Relaxed structures: Cmc21 Cs2Se3(010) on Fm-3m CaS(100)

1 cell of Cs2Se3(010) on 4 of CaS(100), with [001] along [011]; the film is strained by +1.1% and −1.6% in the plane and +0.3% along its normal. The learned potential PET-MAD placed the film on the substrate, for up to three pairs of terminations. DFT then relaxed up to 6 Å on each side of the interface, with the rest of the substrate held and the rest of the film rigid, and the same atoms of each slab alone.

The interface (28 Ca, 16 Cs, 28 S and 24 Se atoms), relaxed in r2SCAN+rVV10:
96
Lattice="8.0386 0 0 0 8.0386 0 0 0 56" pbc="T T F"
S 2.013 2.008 7.451
S 6.032 2.008 7.451
Ca 0.003 4.017 7.532
Ca 4.023 4.017 7.532
S 2.013 6.027 7.451
S 6.032 6.027 7.451
Ca 0.003 8.036 7.532
Ca 4.023 8.036 7.532
S 0 -0.001 10.326
S 4.02 -0.001 10.326
Ca 2.012 2.009 10.291
Ca 6.031 2.009 10.291
S 0 4.019 10.326
S 4.02 4.019 10.326
Ca 2.012 6.028 10.291
Ca 6.031 6.028 10.291
Ca 0 0 13.149
Ca 4.019 0 13.149
S 2.01 2.01 13.149
S 6.029 2.01 13.149
Ca 0 4.019 13.149
Ca 4.019 4.019 13.149
S 2.01 6.029 13.149
S 6.029 6.029 13.149
S 0 0 15.991
S 4.019 0 15.991
Ca 2.01 2.01 15.991
Ca 6.029 2.01 15.991
S 0 4.019 15.991
S 4.019 4.019 15.991
Ca 2.01 6.029 15.991
Ca 6.029 6.029 15.991
Ca 0 0 18.833
Ca 4.019 0 18.833
S 2.01 2.01 18.833
S 6.029 2.01 18.833
Ca 0 4.019 18.833
Ca 4.019 4.019 18.833
S 2.01 6.029 18.833
S 6.029 6.029 18.833
S 0.004 4.021 21.613
S 0.002 8.033 21.612
Ca 2.043 2.006 21.663
Ca 6.001 2.009 21.695
S 4.017 4.017 21.725
Ca 2.044 6.028 21.7
Ca 5.995 6.026 21.659
S 4.02 8.038 21.726
Ca 0.009 4.015 24.292
Ca 8.037 8.032 24.29
S 1.981 2.002 24.492
S 6.045 6.024 24.476
S 6.099 2.011 24.581
S 1.954 6.028 24.627
Ca 4.023 0.009 24.684
Ca 4.011 3.997 24.675
Cs 0.865 1.865 27.708
Cs 6.838 5.873 27.68
Se 3.986 0.029 27.933
Se 3.875 3.88 27.927
Se 5.201 1.993 28.521
Se 1.445 5.899 29.864
Se 0.135 4.008 30.49
Se 0.102 7.771 30.485
Cs 4.98 5.87 31.069
Cs 2.979 1.843 31.263
Cs 6.936 1.873 33.116
Cs 1.108 5.899 33.369
Se 4.126 4 34.182
Se 4.17 7.771 34.177
Se 5.514 5.873 34.698
Se 1.492 1.857 35.585
Se 0.148 3.757 36.102
Se 0.104 8.025 36.099
Cs 5.127 1.879 36.912
Cs 2.916 5.894 37.159
Cs 6.936 5.892 38.874
Cs 1.108 1.88 39.127
Se 4.17 3.752 39.935
Se 4.126 8.019 39.94
Se 5.514 1.853 40.456
Se 1.492 5.877 41.343
Se 0.104 4.005 41.856
Se 0.148 7.776 41.86
Cs 5.127 5.898 42.67
Cs 2.916 1.875 42.917
Cs 6.968 1.87 44.629
Cs 1.093 5.888 44.846
Se 4.154 3.997 45.752
Se 4.148 7.793 45.755
Se 5.524 5.895 46.24
Se 1.494 1.881 47.151
Se 0.113 3.766 47.602
Se 0.115 8.028 47.594
Cs 5.289 1.872 48.442
Cs 2.739 5.89 48.533

The strained slab of Cmc21 Cs2Se3(010) alone (16 Cs and 24 Se atoms), relaxed in r2SCAN+rVV10:
40
Lattice="8.0386 0 0 0 8.0386 0 0 0 34.56" pbc="T T F"
Cs 6.818 5.901 6.815
Cs 1.27 1.865 6.902
Se 4.144 3.761 7.673
Se 4.143 8.018 7.699
Se 5.526 1.874 8.14
Se 1.543 5.893 9.087
Se 0.163 3.999 9.57
Se 0.156 7.781 9.58
Cs 5.135 5.868 10.439
Cs 2.982 1.866 10.659
Cs 6.953 1.869 12.375
Cs 1.125 5.895 12.629
Se 4.143 3.995 13.441
Se 4.187 7.766 13.436
Se 5.532 5.868 13.957
Se 1.51 1.853 14.844
Se 0.165 3.752 15.361
Se 0.121 8.02 15.358
Cs 5.144 1.875 16.171
Cs 2.933 5.889 16.419
Cs 6.953 5.888 18.133
Cs 1.125 1.875 18.387
Se 4.187 3.747 19.194
Se 4.143 8.015 19.199
Se 5.532 1.849 19.715
Se 1.51 5.872 20.602
Se 0.121 4.001 21.116
Se 0.165 7.772 21.119
Cs 5.144 5.894 21.929
Cs 2.933 1.87 22.177
Cs 6.985 1.865 23.888
Cs 1.11 5.883 24.105
Se 4.171 3.993 25.011
Se 4.165 7.788 25.014
Se 5.541 5.891 25.499
Se 1.511 1.877 26.411
Se 0.13 3.761 26.861
Se 0.132 8.024 26.853
Cs 5.306 1.867 27.701
Cs 2.756 5.885 27.792
